Relaxed crystal structures

Na2Se2O5 (P21/m), relaxed in r2SCAN:
{"group": "P2_1/m", "cell": {"a": 6.924, "b": 5.748, "c": 7.065, "beta": 103.6}, "sites": [["Na", "2e", 0.1499, 0.25, 0.1091], ["Na", "2e", 0.6618, 0.25, 0.1454], ["Se", "2e", 0.0273, 0.25, 0.6484], ["Se", "2e", 0.5464, 0.25, 0.6672], ["O", "2e", 0.7559, 0.25, 0.545], ["O", "4f", 0.0647, 0.0232, 0.798], ["O", "4f", 0.4092, 0.5229, 0.1844]]}

Ba2(O2)2·H2O (Fmm2), relaxed in r2SCAN:
{"group": "Fmm2", "cell": {"a": 18.185, "b": 5.327, "c": 5.447}, "sites": [["Ba", "8d", 0.1556, 0, 0], ["H", "8d", 0.0418, 0, 0.3378], ["O", "4a", 0, 0, 0.2235], ["O", "8d", 0.1169, 0, 0.5252], ["O", "8d", 0.1978, 0, 0.4894]]}

K2Ge2O5 (P21/c), relaxed in r2SCAN:
{"group": "P2_1/c", "cell": {"a": 8.845, "b": 5.239, "c": 14.146, "beta": 104.62}, "sites": [["Ge", "4e", 0.0326, 0.1877, 0.1886], ["Ge", "4e", 0.4061, 0.2832, 0.2769], ["K", "4e", 0.3817, 0.7457, 0.436], ["K", "4e", 0.1404, 0.2358, 0.4763], ["O", "4e", 0.0111, 0.8575, 0.2138], ["O", "4e", 0.4506, 0.6126, 0.265], ["O", "4e", 0.2305, 0.2313, 0.185], ["O", "4e", 0.3971, 0.2331, 0.3944], ["O", "4e", 0.0824, 0.7479, 0.4249]]}

Sr2Ga2O5 (P21/c), relaxed in r2SCAN:
{"group": "P2_1/c", "cell": {"a": 8.978, "b": 5.283, "c": 12.91, "beta": 116.45}, "sites": [["Ga", "4e", 0.0325, 0.2428, 0.1902], ["Ga", "4e", 0.4173, 0.2959, 0.2827], ["Sr", "4e", 0.3501, 0.7567, 0.393], ["Sr", "4e", 0.145, 0.2496, 0.4898], ["O", "4e", 0.0617, 0.9022, 0.2261], ["O", "4e", 0.5504, 0.5837, 0.3179], ["O", "4e", 0.2066, 0.4138, 0.187], ["O", "4e", 0.3976, 0.2217, 0.4158], ["O", "4e", 0.1251, 0.7425, 0.4619]]}

Na2Ge2O5 (Pbca), relaxed in r2SCAN:
{"group": "Pbca", "cell": {"a": 8.868, "b": 11.028, "c": 9.429}, "sites": [["Na", "8c", -0.0029, 0.2315, 0.0046], ["Na", "8c", 0.2536, 0.2248, 0.2468], ["Ge", "8c", 0.0462, 0.0496, 0.7298], ["Ge", "8c", 0.2321, 0.5197, 0.9667], ["O", "8c", 0.0017, 0.6961, 0.7408], ["O", "8c", 0.0803, 0.0442, 0.3651], ["O", "8c", 0.1066, 0.5422, 0.3765], ["O", "8c", 0.2173, 0.0607, 0.6273], ["O", "8c", 0.2415, 0.6724, 0.99]]}

K2(NO2)(NO3) (C2), no spin, relaxed in r2SCAN:
{"group": "C2", "cell": {"a": 9.065, "b": 5.3, "c": 7.105, "beta": 120.86}, "sites": [["K", "4c", 0.25, 0, 0.7291], ["N", "2a", 0, 0.9456, 0], ["N", "2b", 0, 0.3849, 0.5], ["O", "2a", 0, 0.181, 0], ["O", "4c", 0.0585, 0.8253, 0.9003], ["O", "4c", 0.136, 0.509, 0.5693]]}

K2(NO2)(NO3) (P1), relaxed in r2SCAN:
{"group": "P1", "cell": {"a": 5.255, "b": 5.275, "c": 6.615, "alpha": 67.17, "beta": 69.25, "gamma": 62.92}, "sites": [["K", "1a", 0, 0, 0], ["K", "1a", 0.4868, 0.5032, 0.4848], ["N", "1a", 0.2132, 0.1829, 0.3095], ["N", "1a", 0.7132, 0.723, 0.8242], ["O", "1a", 0.0722, 0.4463, 0.3182], ["O", "1a", 0.476, 0.0787, 0.3239], ["O", "1a", 0.5675, 0.5762, 0.8487], ["O", "1a", 0.5858, 0.9903, 0.824], ["O", "1a", 0.9849, 0.602, 0.8062]]}

Na2(NO2)(NO3) (C2), no spin, relaxed in r2SCAN:
{"group": "C2", "cell": {"a": 8.511, "b": 4.791, "c": 6.371, "beta": 120.44}, "sites": [["Na", "4c", 0.2422, 0, 0.7323], ["N", "2a", 0, 0.9729, 0], ["N", "2b", 0, 0.3994, 0.5], ["O", "2a", 0, 0.2335, 0], ["O", "4c", 0.1002, 0.8408, 0.9437], ["O", "4c", 0.1373, 0.5377, 0.5391]]}

K2(NO2)(NO3) (P21/m), relaxed in r2SCAN:
{"group": "P2_1/m", "cell": {"a": 8.573, "b": 5.509, "c": 6.393, "beta": 87.71}, "sites": [["K", "2e", 0.4174, 0.25, 0.7568], ["K", "2e", 0.0793, 0.25, 0.2713], ["N", "2e", 0.7636, 0.25, 0.9209], ["N", "2e", 0.706, 0.25, 0.4485], ["O", "2e", 0.9089, 0.25, 0.9], ["O", "4f", 0.6898, 0.4469, 0.9293], ["O", "4f", 0.7841, 0.4427, 0.4351]]}

K2(NO2)(NO3) (Pmn21), relaxed in r2SCAN:
{"group": "Pmn2_1", "cell": {"a": 5.466, "b": 6.369, "c": 8.733}, "sites": [["K", "2a", 0, 0.5168, 0.417], ["K", "2a", 0, 0.0144, 0.0859], ["N", "2a", 0, 0.6695, 0.7661], ["N", "2a", 0, 0.1828, 0.7227], ["O", "2a", 0, 0.6574, 0.9092], ["O", "4b", 0.1984, 0.6734, 0.6941], ["O", "4b", 0.1942, 0.1722, 0.7994]]}

K2(NO2)(NO3) (P-1), relaxed in r2SCAN:
{"group": "P-1", "cell": {"a": 9.181, "b": 5.226, "c": 6.282, "alpha": 87.73, "beta": 90.21, "gamma": 86.47}, "sites": [["K", "2i", 0.4251, 0.2591, 0.7436], ["K", "2i", 0.0874, 0.2506, 0.2607], ["N", "2i", 0.754, 0.2541, 0.9248], ["N", "2i", 0.7769, 0.2179, 0.4357], ["O", "2i", 0.8908, 0.2469, 0.919], ["O", "2i", 0.6818, 0.4654, 0.9133], ["O", "2i", 0.69, 0.0492, 0.9374], ["O", "2i", 0.6408, 0.2056, 0.4359], ["O", "2i", 0.8215, 0.4407, 0.4201]]}

K2(NO2)(NO3) (Pmc21), relaxed in r2SCAN:
{"group": "Pmc2_1", "cell": {"a": 5.494, "b": 8.7, "c": 6.4}, "sites": [["K", "2a", 0, 0.6529, 0.757], ["K", "2b", 0.5, 0.8172, 0.2669], ["N", "2a", 0, -0.0024, 0.9291], ["N", "2b", 0.5, 0.5359, -0.0182], ["O", "2a", 0, 0.1414, 0.9223], ["O", "4c", 0.1981, 0.9256, 0.9307], ["O", "4c", 0.3073, 0.4591, -0.0331]]}
